Relaxed structures from a DFT study of the etch step (*O)2Si(OH)2 + HF(g) → (*O)SiF(OH)2 + *OH (HF breaking the Si-O back bond; once the site has reacted with 1 H2O) on amorphous SiO2 with 4.1 OH per nm²

They can include metastable forms, forms that only their symmetry keeps from distorting, and reference structures, such as a clean host or a free molecule. Many lattices were held, and may come from another functional. Learned potentials proposed many of the starting structures, and made any amorphous part.

A slab (1 F, 15 H, 61 O and 29 Si atoms), relaxed in r2SCAN+rVV10 with the first 34 atoms held:
106
Lattice="12.0481 0 0 -0.1842 12.0409 0 0 0 25" pbc="T T F"
H 6.495 8.504 6
H 1.397 2.37 6.221
H 5.891 4.253 6.189
H 11.44 11.547 6.235
O 0.269 11.591 6.618
O 0.771 2.226 6.933
O 8.161 3.645 7.092
H 10.633 4.226 7.212
Si 6.606 3.958 7.436
Si 6.571 8.685 7.449
Si 0.771 0.764 7.654
O 7.192 10.182 7.744
H 2.94 4.14 7.884
Si 9.444 3.98 8.027
O 5.941 2.668 8.148
O 7.549 7.546 8.092
O 5.076 8.57 8.086
O 2.237 0.405 8.21
O 6.488 5.182 8.481
O 9.145 0.083 8.704
O 11.695 0.874 8.784
O 9.067 5.368 8.81
O 3.884 10.753 8.875
O 9.703 2.679 8.951
Si 7.654 6.183 8.968
Si 7.948 10.878 9.001
Si 3.326 0.06 9.347
Si 10.2 1.178 9.301
Si 4.285 9.267 9.312
O 8.806 9.659 9.647
O 2.968 8.441 9.835
O 6.863 11.426 10.101
O 5.329 9.28 10.562
O 2.308 11.819 10.685
Si 2.959 4.263 9.357
O 3.002 5.862 9.505
Si 5.351 2.507 9.634
O 4.483 1.145 9.656
O 4.327 3.694 10.023
O 1.719 3.585 10.184
O 7.361 6.455 10.54
O 6.654 2.639 10.568
Si 2.867 7.023 10.59
O 10.262 1.027 10.903
Si 9.28 9.54 11.198
O 1.454 6.789 11.343
O 10.838 9.878 11.384
O 4.168 7.036 11.591
Si 1.278 3.244 11.724
Si 7.158 11.561 11.716
O 11.719 3.058 11.794
O 9.002 8.061 11.761
Si 7.541 2.58 11.917
O 9.068 3.143 11.877
Si 4.995 8.426 11.926
Si 10.38 2.178 12.045
Si 7.699 7.129 11.969
O 8.415 10.609 12.047
Si 2.051 0.271 12.152
O 7.723 1.006 12.188
O 2.021 1.893 12.233
O 0.366 11.766 12.32
O 6.434 8.014 12.502
O 1.69 4.525 12.664
Si 11.651 10.394 12.68
Si 1.227 6.082 12.79
O 5.986 11.172 12.774
O 4.023 9.254 12.903
O 6.751 3.386 13.044
H 4.685 5.487 13.029
O 8.003 6.073 13.14
O 0.615 9.199 13.083
O 2.793 11.609 13.279
O 11.754 6.15 13.362
O 10.403 1.463 13.487
F 4.441 2.42 13.624
O 2.073 7.043 13.81
O 4.808 5.031 13.87
O 10.668 10.821 13.895
Si 5.466 3.575 13.993
Si 3.448 10.309 13.992
Si 1.326 8.415 14.321
Si 6.118 11.217 14.42
Si 10.639 0.266 14.556
Si 8.258 6.37 14.729
O 9.726 7.075 14.842
Si 11.258 6.623 14.859
O 2.386 9.48 14.92
O 7.206 10.116 14.921
O 4.644 10.813 14.948
O 6.801 0.605 15.004
H 7.101 8.252 15.184
H 8.065 10.482 15.197
H 6.261 1.374 15.26
O 0.16 7.879 15.322
H 8.525 0.565 15.382
O 11.98 0.705 15.366
O 7.137 7.301 15.394
O 9.364 0.088 15.534
O 5.885 3.241 15.526
O 8.244 4.933 15.511
H 6.654 3.76 15.824
H 9.1 4.664 15.868
O 11.303 5.369 15.899
H 0.058 4.851 15.997
H 0.236 0.133 16.074

A slab (1 F, 15 H, 61 O and 29 Si atoms), relaxed in r2SCAN+rVV10 with the first 34 atoms held:
106
Lattice="12.0481 0 0 -0.1842 12.0409 0 0 0 25" pbc="T T F"
H 6.495 8.504 6
H 1.397 2.37 6.221
H 5.891 4.253 6.189
H 11.44 11.547 6.235
O 0.269 11.591 6.618
O 0.771 2.226 6.933
O 8.161 3.645 7.092
H 10.633 4.226 7.212
Si 6.606 3.958 7.436
Si 6.571 8.685 7.449
Si 0.771 0.764 7.654
O 7.192 10.182 7.744
H 2.94 4.14 7.884
Si 9.444 3.98 8.027
O 5.941 2.668 8.148
O 7.549 7.546 8.092
O 5.076 8.57 8.086
O 2.237 0.405 8.21
O 6.488 5.182 8.481
O 9.145 0.083 8.704
O 11.695 0.874 8.784
O 9.067 5.368 8.81
O 3.884 10.753 8.875
O 9.703 2.679 8.951
Si 7.654 6.183 8.968
Si 7.948 10.878 9.001
Si 3.326 0.06 9.347
Si 10.2 1.178 9.301
Si 4.285 9.267 9.312
O 8.806 9.659 9.647
O 2.968 8.441 9.835
O 6.863 11.426 10.101
O 5.329 9.28 10.562
O 2.308 11.819 10.685
Si 2.949 4.267 9.353
O 2.968 5.863 9.498
Si 5.346 2.518 9.641
O 4.481 1.151 9.662
O 4.317 3.702 10.012
O 1.722 3.557 10.186
O 7.366 6.464 10.535
O 6.619 2.693 10.622
Si 2.871 7.022 10.594
O 10.263 1.013 10.902
Si 9.289 9.542 11.193
O 1.461 6.776 11.357
O 10.849 9.882 11.369
O 4.175 7.04 11.568
Si 1.281 3.24 11.725
Si 7.16 11.547 11.715
O 11.735 3.016 11.805
O 9.014 8.066 11.76
Si 7.556 2.573 11.931
O 9.084 3.136 11.866
Si 4.998 8.41 11.922
Si 10.382 2.155 12.048
Si 7.705 7.138 11.961
O 8.429 10.612 12.043
Si 2.048 0.245 12.154
O 7.723 0.997 12.17
O 2.056 1.89 12.274
O 0.352 11.788 12.309
O 6.445 8.018 12.503
O 1.704 4.506 12.669
Si 11.651 10.401 12.669
Si 1.234 6.068 12.802
O 6.004 11.144 12.779
O 4.03 9.245 12.904
H 3.606 2.282 13.118
O 8.042 6.068 13.109
O 0.639 9.226 13.063
O 6.889 3.338 13.183
O 4.56 2.218 13.28
O 11.75 6.115 13.35
O 2.784 11.589 13.283
O 10.37 1.455 13.496
F 4.821 4.832 13.684
O 2.051 7.043 13.83
Si 5.441 3.401 13.908
O 10.66 10.823 13.876
Si 3.447 10.285 13.998
Si 1.305 8.423 14.319
Si 6.128 11.176 14.423
Si 10.646 0.25 14.564
H 8.178 4.081 14.698
Si 8.248 6.26 14.719
Si 11.307 6.557 14.869
O 9.739 6.875 14.949
O 2.385 9.463 14.925
O 7.217 10.077 14.933
O 4.649 10.793 14.948
O 6.81 0.568 15.01
H 8.064 10.447 15.231
H 6.217 1.284 15.296
O 0.095 7.915 15.278
H 7.162 8.162 15.264
O 12.038 0.529 15.351
H 8.534 0.555 15.382
O 8.091 4.769 15.372
O 7.165 7.204 15.433
O 5.652 3.106 15.494
O 9.391 0.129 15.576
O 11.72 5.305 15.82
H 0.047 1.303 15.916
H 6.28 3.699 15.935
H 11.488 5.356 16.749

A slab (1 F, 15 H, 61 O and 29 Si atoms), relaxed in r2SCAN+rVV10 with the first 34 atoms held:
106
Lattice="12.0481 0 0 -0.1842 12.0409 0 0 0 25" pbc="T T F"
H 6.495 8.504 6
H 1.397 2.37 6.221
H 5.891 4.253 6.189
H 11.44 11.547 6.236
O 0.269 11.59 6.618
O 0.771 2.226 6.933
O 8.161 3.645 7.092
H 10.634 4.226 7.212
Si 6.606 3.958 7.436
Si 6.571 8.685 7.449
Si 0.771 0.764 7.654
O 7.192 10.182 7.744
H 2.94 4.14 7.884
Si 9.444 3.98 8.027
O 5.941 2.668 8.148
O 7.549 7.546 8.092
O 5.076 8.57 8.086
O 2.237 0.405 8.21
O 6.488 5.182 8.481
O 9.145 0.083 8.704
O 11.695 0.874 8.784
O 9.067 5.368 8.81
O 3.884 10.753 8.875
O 9.703 2.679 8.951
Si 7.654 6.183 8.968
Si 7.948 10.878 9
Si 3.326 0.06 9.346
Si 10.2 1.178 9.301
Si 4.285 9.267 9.312
O 8.806 9.659 9.647
O 2.968 8.441 9.835
O 6.863 11.426 10.101
O 5.329 9.28 10.562
O 2.308 11.819 10.685
Si 2.957 4.264 9.357
O 3.001 5.863 9.506
Si 5.35 2.508 9.635
O 4.483 1.145 9.657
O 4.325 3.694 10.023
O 1.716 3.587 10.183
O 7.361 6.454 10.54
O 6.651 2.643 10.572
Si 2.867 7.023 10.591
O 10.263 1.027 10.903
Si 9.279 9.539 11.197
O 1.454 6.79 11.346
O 10.839 9.875 11.379
O 4.169 7.037 11.593
Si 1.275 3.246 11.723
Si 7.158 11.56 11.716
O 11.716 3.06 11.795
O 9.003 8.06 11.761
Si 7.541 2.58 11.92
O 9.068 3.143 11.879
Si 4.996 8.427 11.927
Si 10.379 2.177 12.046
Si 7.699 7.129 11.969
O 8.415 10.608 12.047
Si 2.049 0.273 12.15
O 7.725 1.005 12.186
O 2.019 1.894 12.229
O 0.365 11.766 12.316
O 6.435 8.015 12.503
O 1.691 4.525 12.664
Si 11.654 10.391 12.673
Si 1.228 6.082 12.792
O 5.986 11.175 12.775
O 4.025 9.256 12.905
H 4.685 5.492 13
O 6.754 3.381 13.052
O 8.003 6.074 13.141
O 0.624 9.199 13.073
O 2.791 11.613 13.278
O 11.757 6.15 13.368
O 10.404 1.459 13.487
F 4.434 2.431 13.619
O 4.809 5.043 13.845
O 2.075 7.044 13.813
O 10.675 10.813 13.893
Si 5.461 3.585 13.987
Si 3.449 10.314 13.99
Si 1.33 8.419 14.316
Si 6.115 11.224 14.421
Si 10.646 0.259 14.551
Si 8.259 6.371 14.73
O 9.729 7.068 14.843
Si 11.264 6.627 14.864
O 2.386 9.485 14.919
O 7.204 10.128 14.927
O 4.641 10.823 14.949
O 6.794 0.615 15.003
H 7.107 8.257 15.184
H 8.062 10.501 15.199
H 6.244 1.376 15.259
O 0.16 7.891 15.318
H 8.539 0.577 15.383
O 11.989 0.697 15.357
O 7.142 7.307 15.395
O 9.364 0.075 15.523
O 5.865 3.266 15.527
O 8.238 4.934 15.513
H 6.637 3.779 15.825
H 9.089 4.663 15.879
O 11.321 5.384 15.915
H 0.286 0.102 16.026
H 0.096 4.914 16.065
